Relaxed structures from a DFT study of interstitial H in amorphous In-Ga-Zn oxide (In:Ga:Zn = 2:2:1)

They can include metastable forms and reference structures, such as a clean host or a free molecule. Learned potentials proposed many of the starting structures, and made any amorphous part.

A periodic cell (Ga28In28O98Zn14), relaxed in r2SCAN:
168
Lattice="12.9777 0 0 0 12.9777 0 0 0 12.9777" pbc="T T T"
O 5.241 5.702 0.084
O 7.815 7.797 0.103
Ga 9.241 10.752 0.087
Ga 6.183 11.066 0.216
Zn 4.885 3.683 0.388
In 3.303 6.497 0.425
Zn 2.117 2.463 0.528
O 5.991 12.869 0.451
In 12.651 10.123 0.586
O 9.436 3.737 0.719
In 10.886 5.186 0.666
Ga 9.595 7.87 0.751
O 1.822 9.945 0.876
O 3.335 1.058 1.023
O 4.678 10.223 1.043
O 9.066 0.715 1.127
O 12.728 12.277 1.133
O 10.264 9.579 1.16
O 7.739 10.789 1.191
In 6.516 6.761 1.449
Ga 0.508 6.872 1.576
O 12.553 8.401 1.834
O 12.453 5.416 2
O 9.834 6.525 1.986
O 4.625 7.466 2.068
In 7.258 0.172 2.165
O 1.652 3.243 2.245
O 2.162 6.401 2.242
In 9.604 2.362 2.303
O 4.661 3.598 2.329
O 7.165 5.064 2.473
Zn 3.811 0.267 2.642
O 11.604 2.7 2.641
Ga 4.711 9.233 2.628
Ga 1.999 10.329 2.699
Ga 0.047 3.905 2.811
O 7.604 2.21 2.984
O 7.477 7.79 3.031
Zn 8.036 9.803 2.977
Ga 12.588 12.331 3.007
Ga 6.339 3.584 3.1
O 0.258 10.581 3.171
Ga 3.136 3.319 3.346
O 5.577 0.135 3.379
In 11.395 9.419 3.405
O 10.956 11.664 3.49
O 2.813 11.791 3.468
In 8.692 6.022 3.617
O 3.096 9.124 3.581
O 8.078 11.85 3.721
O 5.969 9.806 3.782
In 3.263 6.745 3.911
O 0.183 0.681 4.111
O 3.363 1.68 4.194
O 9.516 9.277 4.174
O 9.849 1.262 4.384
O 0.002 3.953 4.641
O 9.224 4.205 4.614
Ga 9.645 12.369 4.562
In 11.757 2.08 4.74
O 2.948 4.588 4.652
O 6.054 3.341 4.932
Zn 6.511 11.467 4.851
O 5.015 6.673 5.045
O 12.266 8.254 4.996
Zn 1.775 1.036 5.128
In 6.651 8.054 5.078
In 5.23 1.219 5.179
In 8.239 2.469 5.296
In 3.396 11.058 5.367
O 8.171 6.67 5.523
O 2.319 7.245 5.694
O 7.206 0.81 5.889
Zn 5.264 4.899 5.905
Ga 0.934 8.379 5.889
Zn 9.202 9.905 5.988
O 5.1 12.145 5.975
O 7.246 9.86 6.106
O 1.501 10.089 6.184
Ga 12.323 4.587 6.261
O 9.741 11.751 6.295
Ga 2.324 4.045 6.388
O 2.258 12.611 6.402
O 10.978 5.813 6.545
Ga 11.432 7.591 6.545
O 11.617 2.926 6.635
O 1.716 2.298 6.713
In 8.886 5.121 6.701
O 4.145 9.579 6.672
Zn 3.962 7.487 6.779
O 12.032 12.967 6.998
O 8.729 3.146 7.244
O 0.895 4.994 7.168
O 10.124 8.667 7.198
In 0.552 11.657 7.216
O 4.835 1.604 7.33
O 3.866 4.478 7.254
O 5.863 7.691 7.377
O 0.061 7.8 7.463
O 6.486 4.851 7.565
In 6.584 0.378 7.831
In 6.013 9.787 7.812
Ga 10.346 12.616 7.921
In 2.979 0.925 8.009
In 12.576 1.821 8.104
In 2.788 9.78 8.273
O 8.557 0.03 8.525
In 5.25 3.361 8.506
Ga 6.571 6.436 8.474
O 8.46 6.391 8.461
O 2.923 7.62 8.636
Ga 9.169 8.143 8.628
In 1.164 6.459 8.667
O 0.961 10.513 8.94
O 6.303 11.598 8.947
O 1.126 0.554 9.024
O 10.781 1.182 8.999
O 3.396 11.958 8.977
In 8.981 2.264 9.134
O 7.808 9.293 9.102
O 6.765 2.013 9.331
O 10.483 11.219 9.284
O 4.55 9.629 9.47
O 3.166 2.501 9.679
O 12.926 3.036 9.789
In 8.335 11.332 9.882
O 10.155 3.888 10.007
O 9.984 7.522 10.129
O 4.922 4.612 10.158
Zn 9.389 5.623 10.197
O 6.11 7.148 10.204
Zn 4.176 7.852 10.207
Ga 4.821 11.39 10.225
O 1.906 5.251 10.315
O 12.75 6.766 10.294
In 1.714 11.918 10.314
Zn 1.431 2.019 10.436
Ga 3.264 4.067 10.68
O 4.917 0.18 10.916
Ga 11.379 11.114 10.855
Ga 11.521 3.085 10.959
Ga 11.496 7.836 11.09
In 7.303 8.645 11.2
Zn 6.132 5.486 11.343
In 6.662 1.139 11.404
O 8.679 2.087 11.379
O 12.926 12.022 11.351
O 8.002 5.152 11.491
Ga 0.515 5.556 11.497
O 8.959 9.899 11.461
O 6.048 10.353 11.527
O 12.03 9.523 11.605
O 8.116 12.56 11.569
O 3.25 11.253 11.651
O 11.258 1.549 12.094
O 3.613 8.123 12.059
O 1.16 1.408 12.219
O 12.209 4.391 12.151
Ga 9.565 0.641 12.296
Ga 8.161 3.577 12.38
O 10.535 11.913 12.379
O 3.118 3.942 12.54
Zn 4.054 0.143 12.599
Ga 12.652 0.407 12.607
O 10.844 7.026 12.615
O 6.463 2.859 12.677
O 1.203 6.595 12.844
Ga 3.322 9.79 12.763

A periodic cell (Ga28HIn28O98Zn14, charge +1), relaxed in r2SCAN:
169
Lattice="12.9777 0 0 0 12.9777 0 0 0 12.9777" pbc="T T T"
O 5.236 5.681 0.129
Ga 9.268 10.747 0.111
O 7.797 7.799 0.157
Ga 6.202 11.062 0.205
Zn 4.838 3.6 0.419
In 3.289 6.448 0.414
O 6.018 12.867 0.422
Zn 2.083 2.553 0.472
In 10.904 5.176 0.643
In 12.678 10.12 0.597
O 9.436 3.756 0.721
Ga 9.591 7.847 0.765
O 3.531 1.326 0.9
O 1.846 9.938 0.858
O 4.718 10.206 1.049
O 12.768 12.28 1.136
O 9.123 0.797 1.158
O 10.243 9.556 1.2
O 7.756 10.833 1.216
In 6.499 6.725 1.489
Ga 0.506 6.85 1.581
O 12.546 8.378 1.812
O 12.467 5.378 1.982
O 9.878 6.51 1.993
In 7.352 0.121 2.101
O 4.619 7.46 2.141
O 1.644 3.217 2.237
O 2.168 6.415 2.247
In 9.551 2.499 2.406
O 4.627 3.659 2.364
O 7.165 4.991 2.434
Zn 3.545 0.435 2.532
O 11.637 2.599 2.593
Ga 4.748 9.231 2.65
Ga 2.005 10.384 2.652
Ga 0.015 3.85 2.792
O 7.482 2.096 2.975
Zn 8.027 9.755 2.975
Ga 12.572 12.31 3.007
Ga 6.314 3.543 3.095
O 7.517 7.696 3.071
O 0.253 10.554 3.134
O 5.453 0.165 3.175
Ga 3.102 3.347 3.353
In 11.375 9.378 3.375
O 2.751 11.901 3.379
O 10.946 11.616 3.486
In 8.74 5.867 3.564
O 3.146 9.281 3.628
H 5.307 12.268 3.567
O 6.052 9.781 3.771
O 8.031 11.862 3.762
In 3.297 6.682 3.912
O 0.169 0.627 4.148
O 3.357 1.69 4.182
O 9.326 3.905 4.17
O 9.498 9.268 4.186
O 9.838 1.195 4.42
O 12.962 3.922 4.624
Ga 9.648 12.324 4.567
In 11.733 2.054 4.709
O 2.92 4.587 4.672
O 6.071 3.312 4.946
O 12.237 8.201 4.969
Zn 1.769 0.997 5.136
O 5.034 6.631 5.074
In 6.716 7.941 5.077
Zn 6.686 11.29 5.073
In 5.203 1.223 5.193
In 8.238 2.414 5.263
In 3.335 10.967 5.286
O 8.142 6.407 5.476
O 5.049 12.101 5.626
O 2.342 7.265 5.656
O 7.157 0.77 5.899
Zn 5.314 4.875 5.947
Ga 0.909 8.338 5.853
Zn 9.266 9.869 6.008
O 7.289 9.731 6.164
O 1.484 10.047 6.151
Ga 12.319 4.535 6.254
O 9.704 11.726 6.319
Ga 2.327 4.019 6.406
O 2.274 12.557 6.39
O 10.93 5.734 6.514
Ga 11.412 7.51 6.513
O 11.635 2.869 6.626
O 1.741 2.262 6.716
O 4.178 9.587 6.687
Zn 3.968 7.492 6.769
In 8.829 5.107 6.892
O 12.031 12.91 7.033
O 8.773 3.103 7.183
O 3.891 4.422 7.249
O 0.892 4.975 7.155
O 10.098 8.569 7.186
In 0.556 11.608 7.197
O 4.841 1.532 7.345
O 5.866 7.619 7.409
O 0.039 7.751 7.422
O 6.516 4.803 7.627
In 6.629 0.411 7.888
In 6.027 9.693 7.875
Ga 10.353 12.591 7.947
In 2.977 0.88 8.007
In 12.593 1.783 8.101
In 2.81 9.772 8.269
In 5.218 3.319 8.545
O 8.418 6.398 8.539
O 8.575 0.031 8.566
Ga 6.516 6.383 8.567
O 2.925 7.61 8.624
In 1.156 6.458 8.65
Ga 9.169 8.137 8.662
O 0.98 10.489 8.933
O 6.31 11.574 8.896
O 1.152 0.546 9.043
O 10.795 1.175 9.006
O 3.405 11.931 8.982
In 9.007 2.261 9.148
O 7.814 9.282 9.143
O 6.794 2.039 9.337
O 10.475 11.197 9.31
O 4.549 9.611 9.502
O 3.209 2.521 9.695
O 12.951 3.021 9.77
In 8.333 11.319 9.92
O 10.17 3.902 9.971
O 4.923 4.672 10.134
O 10.001 7.523 10.144
Zn 4.149 7.831 10.224
Ga 4.845 11.39 10.211
O 1.896 5.262 10.287
Zn 9.411 5.634 10.271
O 12.757 6.788 10.287
O 6.092 7.15 10.263
In 1.723 11.893 10.319
Zn 1.459 2.019 10.432
Ga 3.269 4.113 10.668
O 4.966 0.184 10.867
Ga 11.538 3.081 10.928
Ga 11.382 11.121 10.878
Ga 11.511 7.848 11.103
In 7.31 8.623 11.242
In 6.695 1.134 11.431
O 8.696 2.102 11.393
Zn 6.12 5.469 11.399
O 12.938 12.024 11.351
O 7.998 5.157 11.51
Ga 0.516 5.569 11.483
O 8.964 9.885 11.497
O 6.085 10.365 11.511
O 12.035 9.531 11.628
O 8.159 12.569 11.594
O 3.284 11.287 11.685
O 11.289 1.548 12.065
O 12.217 4.389 12.118
O 3.622 8.11 12.08
O 1.201 1.388 12.219
Ga 9.6 0.67 12.333
Ga 8.154 3.581 12.404
O 10.557 11.913 12.416
O 3.101 4.045 12.533
Zn 4.082 0.16 12.558
Ga 12.67 0.411 12.61
O 10.826 7.017 12.602
O 6.445 2.871 12.66
O 1.195 6.588 12.844
Ga 3.356 9.786 12.763

A periodic cell (Ga28HIn28O98Zn14, charge +1), relaxed in HSE06:
169
Lattice="12.9777 0 0 0 12.9777 0 0 0 12.9777" pbc="T T T"
O 5.204 5.697 0.132
O 7.768 7.772 0.146
Ga 9.267 10.709 0.122
Ga 6.212 11.087 0.201
Zn 4.83 3.612 0.412
In 3.305 6.526 0.446
O 6.031 12.882 0.433
Zn 2.084 2.53 0.474
In 10.915 5.166 0.637
In 12.733 10.135 0.604
O 9.448 3.751 0.705
Ga 9.558 7.805 0.768
O 3.49 1.273 0.91
O 1.872 9.964 0.87
O 4.729 10.227 1.051
O 12.75 12.279 1.129
O 9.114 0.802 1.158
O 10.162 9.505 1.243
O 7.753 10.842 1.209
In 6.492 6.712 1.492
Ga 0.508 6.859 1.579
O 12.534 8.386 1.781
O 12.484 5.379 1.959
O 9.872 6.466 1.983
In 7.353 0.126 2.114
O 4.633 7.476 2.145
O 1.644 3.227 2.241
O 2.177 6.497 2.262
In 9.551 2.499 2.39
O 4.632 3.63 2.362
O 7.148 4.98 2.424
Zn 3.57 0.431 2.562
O 11.631 2.615 2.591
Ga 4.764 9.248 2.647
Ga 2.014 10.415 2.664
Ga 0.016 3.857 2.79
Zn 8.068 9.737 2.944
O 7.5 2.098 2.968
Ga 12.568 12.309 3.005
Ga 6.318 3.523 3.088
O 7.544 7.658 3.054
O 0.244 10.547 3.091
O 5.467 0.21 3.183
Ga 3.106 3.34 3.352
In 11.374 9.371 3.365
O 2.685 11.944 3.414
In 8.731 5.83 3.547
O 10.954 11.607 3.498
O 3.182 9.347 3.629
O 6.102 9.731 3.75
H 5.325 12.384 3.708
O 8.038 11.874 3.761
In 3.304 6.66 3.929
O 9.322 3.886 4.147
O 0.147 0.628 4.153
O 3.367 1.703 4.204
O 9.513 9.266 4.187
O 9.846 1.194 4.435
O 12.933 3.941 4.614
Ga 9.652 12.325 4.568
In 11.728 2.071 4.693
O 2.909 4.592 4.657
O 6.086 3.317 4.938
In 6.741 7.925 5.041
O 12.238 8.204 4.968
Zn 6.69 11.234 5.04
Zn 1.769 0.982 5.128
O 5.046 6.644 5.07
In 5.209 1.255 5.217
In 8.254 2.417 5.265
In 3.322 10.983 5.291
O 8.134 6.373 5.457
O 5.052 12.102 5.508
O 2.357 7.302 5.638
O 7.147 0.81 5.925
Ga 0.907 8.345 5.853
Zn 5.351 4.888 5.951
Zn 9.267 9.858 6.008
O 1.471 10.056 6.131
O 7.282 9.696 6.163
Ga 12.336 4.528 6.268
O 9.7 11.717 6.315
Ga 2.343 4.013 6.404
O 2.275 12.555 6.406
O 10.942 5.726 6.523
Ga 11.416 7.504 6.509
O 11.68 2.849 6.618
O 1.766 2.261 6.699
O 4.175 9.628 6.705
Zn 3.968 7.53 6.764
In 8.836 5.129 6.904
O 0.914 4.985 7.15
O 12.029 12.863 7.079
O 8.79 3.131 7.174
O 3.92 4.392 7.222
O 10.096 8.552 7.185
In 0.568 11.597 7.197
O 4.842 1.508 7.36
O 5.843 7.621 7.433
O 0.044 7.736 7.412
O 6.522 4.811 7.645
In 6.639 0.411 7.899
In 6.035 9.682 7.879
In 2.963 0.897 8.007
Ga 10.335 12.561 7.955
In 12.557 1.745 8.114
In 2.826 9.788 8.284
In 5.229 3.316 8.535
O 8.413 6.413 8.541
Ga 6.515 6.392 8.576
O 2.909 7.63 8.629
O 8.562 12.973 8.572
In 1.158 6.465 8.657
Ga 9.178 8.146 8.674
O 1.002 10.491 8.926
O 6.3 11.567 8.879
O 1.147 0.546 9.041
O 10.752 1.166 8.978
O 3.397 11.949 8.993
In 9.001 2.271 9.138
O 7.815 9.278 9.155
O 6.808 2.042 9.321
O 10.462 11.187 9.338
O 4.553 9.624 9.503
O 3.196 2.514 9.672
O 12.915 2.994 9.757
In 8.324 11.314 9.931
O 10.152 3.894 9.986
O 4.926 4.649 10.127
O 10.054 7.507 10.111
Zn 4.144 7.848 10.226
Ga 4.843 11.407 10.199
O 1.89 5.238 10.271
Zn 9.403 5.639 10.28
O 12.804 6.821 10.32
O 6.083 7.151 10.274
In 1.712 11.898 10.31
Zn 1.443 2.027 10.42
Ga 3.272 4.095 10.656
O 4.989 0.185 10.876
Ga 11.526 3.08 10.933
Ga 11.37 11.111 10.902
Ga 11.52 7.842 11.124
In 7.273 8.634 11.255
In 6.7 1.145 11.431
O 8.688 2.095 11.391
Zn 6.106 5.461 11.404
O 12.933 12.009 11.352
O 7.986 5.15 11.506
Ga 0.541 5.566 11.488
O 8.931 9.871 11.505
O 6.066 10.37 11.52
O 8.145 12.574 11.582
O 12.015 9.529 11.675
O 3.269 11.305 11.675
O 11.274 1.53 12.05
O 12.217 4.399 12.101
O 3.613 8.146 12.086
O 1.171 1.397 12.208
Ga 9.584 0.657 12.336
Ga 8.159 3.578 12.395
O 10.531 11.895 12.425
O 3.105 3.982 12.502
Zn 4.091 0.154 12.56
Ga 12.662 0.407 12.6
O 6.443 2.884 12.642
O 10.791 6.995 12.591
Ga 3.374 9.823 12.764
O 1.229 6.563 12.86

A periodic cell (Ga28HIn28O98Zn14, charge +1), relaxed in r2SCAN:
169
Lattice="12.9777 0 0 0 12.9777 0 0 0 12.9777" pbc="T T T"
O 5.235 5.723 0.1
O 7.804 7.802 0.113
Ga 9.221 10.785 0.074
Ga 6.146 11.044 0.292
Zn 4.902 3.705 0.389
In 3.296 6.506 0.449
Zn 2.129 2.415 0.525
O 5.974 12.844 0.537
In 10.858 5.198 0.64
In 12.626 10.127 0.597
O 9.407 3.764 0.714
Ga 9.593 7.892 0.72
O 1.788 10.019 0.84
O 3.265 0.959 1.091
O 4.632 10.199 1.091
O 12.701 12.295 1.097
O 9.078 0.775 1.171
O 10.223 9.597 1.177
O 7.739 10.789 1.204
In 6.499 6.825 1.476
Ga 0.5 6.828 1.583
O 12.555 8.372 1.82
O 12.423 5.375 1.974
O 9.794 6.554 1.965
O 4.595 7.442 2.101
In 7.29 0.146 2.2
O 1.644 3.185 2.233
O 2.141 6.291 2.234
O 4.658 3.574 2.315
In 9.568 2.486 2.387
O 7.104 5.129 2.505
O 11.655 2.569 2.573
Zn 3.873 0.169 2.666
Ga 4.577 9.2 2.686
Ga 1.946 10.312 2.689
Ga 0.023 3.845 2.763
Zn 8.277 9.796 2.92
O 7.508 2.167 2.955
Ga 12.516 12.341 2.958
Ga 6.327 3.596 3.09
O 7.375 7.983 3.054
O 0.21 10.593 3.112
Ga 3.132 3.263 3.315
In 11.454 9.361 3.423
O 2.879 8.957 3.486
O 10.919 11.62 3.474
O 2.858 11.694 3.499
O 5.609 12.946 3.475
In 8.731 5.941 3.584
O 8.093 11.729 3.732
In 3.236 6.68 3.903
O 0.185 0.582 4.149
O 9.345 3.971 4.146
O 5.435 9.817 4.146
O 3.428 1.632 4.17
O 9.6 9.152 4.204
O 9.847 1.206 4.4
O 12.935 3.937 4.596
O 2.942 4.547 4.606
Ga 9.645 12.336 4.577
In 11.77 2.034 4.688
O 6.103 3.355 4.933
Zn 6.527 11.403 4.863
O 5.001 6.624 5.049
O 12.295 8.154 4.991
Zn 1.841 0.924 5.05
In 6.601 8.031 5.072
In 5.29 1.209 5.175
In 8.278 2.486 5.253
In 3.586 10.929 5.317
O 8.088 6.491 5.449
O 2.338 7.151 5.729
Ga 0.958 8.297 5.849
O 7.253 0.832 5.881
Zn 5.302 4.869 5.904
Zn 9.223 9.846 5.981
O 7.271 9.777 6.109
Ga 12.278 4.523 6.227
O 1.535 10.005 6.158
O 5.223 12.086 6.174
Ga 2.318 4.058 6.326
O 9.753 11.688 6.297
O 2.394 12.565 6.39
O 10.931 5.763 6.526
O 1.715 2.296 6.591
O 11.617 2.848 6.599
Ga 11.455 7.533 6.56
O 4.117 9.511 6.749
Zn 3.996 7.343 6.783
In 8.809 5.183 6.856
O 12.06 12.886 7.046
O 0.859 4.938 7.13
In 0.64 11.639 7.09
O 8.781 3.186 7.174
O 3.861 4.48 7.225
O 10.127 8.595 7.194
O 4.863 1.644 7.283
O 5.858 7.663 7.404
O 0.097 7.76 7.47
O 6.509 4.861 7.607
In 6.551 0.3 7.788
In 5.999 9.765 7.82
In 2.94 1.138 7.917
Ga 10.336 12.55 7.913
H 3.854 11.821 8.048
In 12.534 1.758 8.1
In 2.65 9.483 8.226
In 5.265 3.362 8.505
O 8.418 6.438 8.528
O 8.531 12.97 8.497
Ga 6.525 6.438 8.552
In 1.138 6.342 8.662
O 2.942 7.453 8.678
Ga 9.18 8.177 8.664
O 1.075 10.585 8.886
O 3.617 12.211 8.905
O 1.199 0.583 9.009
O 10.74 1.138 8.971
O 6.309 11.549 9.009
In 8.964 2.24 9.086
O 7.791 9.287 9.124
O 6.771 1.985 9.294
O 10.46 11.174 9.287
O 4.416 9.674 9.458
O 3.19 2.533 9.647
O 12.892 3.008 9.746
O 10.132 3.884 9.946
In 8.336 11.34 9.901
O 4.939 4.645 10.14
O 10.022 7.522 10.128
Zn 9.412 5.633 10.226
O 1.869 5.171 10.321
O 12.773 6.768 10.296
O 6.074 7.177 10.253
Zn 4.163 7.88 10.256
Ga 4.871 11.344 10.317
In 1.722 11.962 10.287
Zn 1.434 2.073 10.418
Ga 3.295 4.076 10.688
Ga 11.491 3.086 10.925
Ga 11.367 11.131 10.855
O 4.941 0.149 10.989
Ga 11.529 7.848 11.089
In 7.295 8.648 11.222
O 12.905 12.07 11.278
In 6.688 1.149 11.369
O 8.689 2.089 11.363
Zn 6.133 5.492 11.375
O 8.005 5.163 11.483
Ga 0.506 5.547 11.51
O 8.945 9.896 11.469
O 12.034 9.543 11.606
O 5.998 10.315 11.597
O 3.228 11.231 11.552
O 8.113 12.559 11.608
O 11.257 1.561 12.067
O 12.166 4.398 12.112
O 3.586 8.14 12.088
O 1.189 1.393 12.177
Ga 9.565 0.671 12.346
Ga 8.159 3.577 12.363
O 10.527 11.925 12.378
O 3.141 3.885 12.53
Ga 12.653 0.426 12.575
O 6.452 2.87 12.627
O 10.85 7.045 12.608
Zn 4.11 0.219 12.656
O 1.199 6.586 12.844
Ga 3.287 9.819 12.757

A periodic cell (Ga28HIn28O98Zn14, charge +1), relaxed in HSE06:
169
Lattice="12.9777 0 0 0 12.9777 0 0 0 12.9777" pbc="T T T"
O 5.199 5.732 0.096
O 7.79 7.784 0.1
Ga 9.226 10.751 0.076
Ga 6.154 11.046 0.296
Zn 4.887 3.705 0.38
Zn 2.124 2.369 0.532
In 3.313 6.588 0.478
In 10.871 5.191 0.641
In 12.646 10.12 0.596
O 5.975 12.83 0.578
O 9.416 3.768 0.699
Ga 9.576 7.862 0.718
O 1.791 10.042 0.854
O 3.237 0.904 1.105
O 4.632 10.21 1.093
O 12.675 12.267 1.093
O 9.067 0.788 1.167
O 10.197 9.561 1.178
O 7.744 10.773 1.191
In 6.499 6.821 1.471
Ga 0.51 6.832 1.585
O 12.572 8.386 1.825
O 12.44 5.377 1.96
O 9.788 6.526 1.958
O 4.62 7.465 2.092
In 7.292 0.16 2.207
O 1.645 3.188 2.235
O 2.157 6.335 2.242
O 4.662 3.552 2.309
In 9.562 2.493 2.371
O 7.089 5.128 2.491
O 11.642 2.59 2.568
Zn 3.882 0.166 2.689
Ga 4.579 9.216 2.687
Ga 1.952 10.311 2.708
Ga 0.025 3.848 2.761
O 7.513 2.172 2.942
Zn 8.309 9.79 2.903
O 7.396 7.966 3.043
Ga 12.519 12.337 2.959
Ga 6.328 3.589 3.08
O 0.224 10.6 3.141
Ga 3.135 3.266 3.312
In 11.48 9.365 3.442
O 2.888 8.945 3.467
O 10.929 11.619 3.476
O 2.886 11.67 3.525
O 5.625 12.972 3.493
In 8.717 5.92 3.566
O 8.099 11.74 3.718
In 3.232 6.694 3.919
O 0.178 0.599 4.133
O 9.328 3.961 4.115
O 5.456 9.807 4.138
O 3.436 1.641 4.176
O 9.627 9.165 4.196
O 9.853 1.211 4.403
O 12.908 3.948 4.588
O 2.936 4.56 4.592
Ga 9.65 12.339 4.565
In 11.764 2.048 4.669
Zn 6.517 11.407 4.835
O 6.112 3.366 4.921
O 5.004 6.65 5.043
In 6.614 8.037 5.044
O 12.302 8.163 5.012
Zn 1.836 0.941 5.056
In 5.296 1.23 5.183
In 8.288 2.498 5.248
O 8.083 6.474 5.427
In 3.586 10.965 5.355
O 2.343 7.175 5.732
O 7.249 0.875 5.893
Zn 5.332 4.893 5.894
Ga 0.955 8.303 5.881
Zn 9.224 9.838 5.977
O 7.269 9.755 6.109
Ga 12.299 4.51 6.243
O 1.535 10.004 6.198
O 5.234 12.105 6.164
Ga 2.343 4.067 6.322
O 9.748 11.686 6.28
O 2.384 12.57 6.398
O 10.945 5.749 6.529
O 1.761 2.309 6.574
O 11.671 2.82 6.594
Ga 11.456 7.521 6.566
Zn 3.998 7.369 6.781
O 4.121 9.543 6.763
In 8.816 5.212 6.858
O 0.881 4.946 7.13
In 0.656 11.638 7.128
O 12.058 12.838 7.09
O 8.803 3.22 7.155
O 3.89 4.484 7.205
O 10.12 8.577 7.193
O 4.864 1.641 7.294
O 5.843 7.671 7.421
O 0.089 7.738 7.481
O 6.52 4.878 7.614
In 6.551 0.294 7.776
In 6.008 9.762 7.819
In 2.934 1.15 7.92
Ga 10.309 12.521 7.909
In 12.494 1.715 8.122
H 3.86 11.839 8.073
In 2.666 9.491 8.241
In 5.28 3.371 8.477
O 8.418 6.453 8.527
O 8.508 12.933 8.484
Ga 6.529 6.453 8.556
In 1.143 6.34 8.675
O 2.925 7.469 8.688
Ga 9.187 8.189 8.677
O 10.689 1.126 8.938
O 1.1 10.583 8.906
O 3.611 12.231 8.92
O 1.19 0.567 8.999
O 6.294 11.543 8.997
In 8.962 2.262 9.063
O 7.787 9.281 9.135
O 6.792 1.997 9.262
O 10.437 11.165 9.301
O 4.415 9.686 9.463
O 3.158 2.518 9.626
O 12.86 2.965 9.748
In 8.316 11.344 9.906
O 10.126 3.88 9.95
O 4.94 4.607 10.13
O 10.059 7.511 10.106
Zn 9.4 5.634 10.228
O 1.869 5.148 10.319
O 12.809 6.78 10.323
O 6.066 7.175 10.261
Zn 4.157 7.899 10.264
Ga 4.869 11.36 10.316
In 1.709 11.968 10.298
Zn 1.414 2.057 10.42
Ga 3.296 4.043 10.674
Ga 11.478 3.084 10.937
Ga 11.346 11.118 10.864
O 4.968 0.151 11.008
Ga 11.538 7.836 11.1
In 7.267 8.658 11.228
In 6.694 1.184 11.321
O 12.886 12.052 11.272
O 8.688 2.098 11.352
Zn 6.113 5.481 11.373
O 7.99 5.159 11.476
Ga 0.528 5.541 11.521
O 8.913 9.897 11.464
O 3.218 11.253 11.549
O 12.013 9.537 11.631
O 5.984 10.318 11.605
O 8.088 12.585 11.583
O 11.239 1.545 12.06
O 12.168 4.403 12.104
O 3.566 8.18 12.095
O 1.159 1.366 12.176
Ga 9.539 0.667 12.342
Ga 8.161 3.579 12.356
O 10.496 11.917 12.371
O 3.149 3.773 12.49
Ga 12.629 0.404 12.569
O 6.45 2.879 12.602
O 10.836 7.027 12.604
Zn 4.143 0.217 12.681
Ga 3.286 9.858 12.764
O 1.227 6.567 12.859
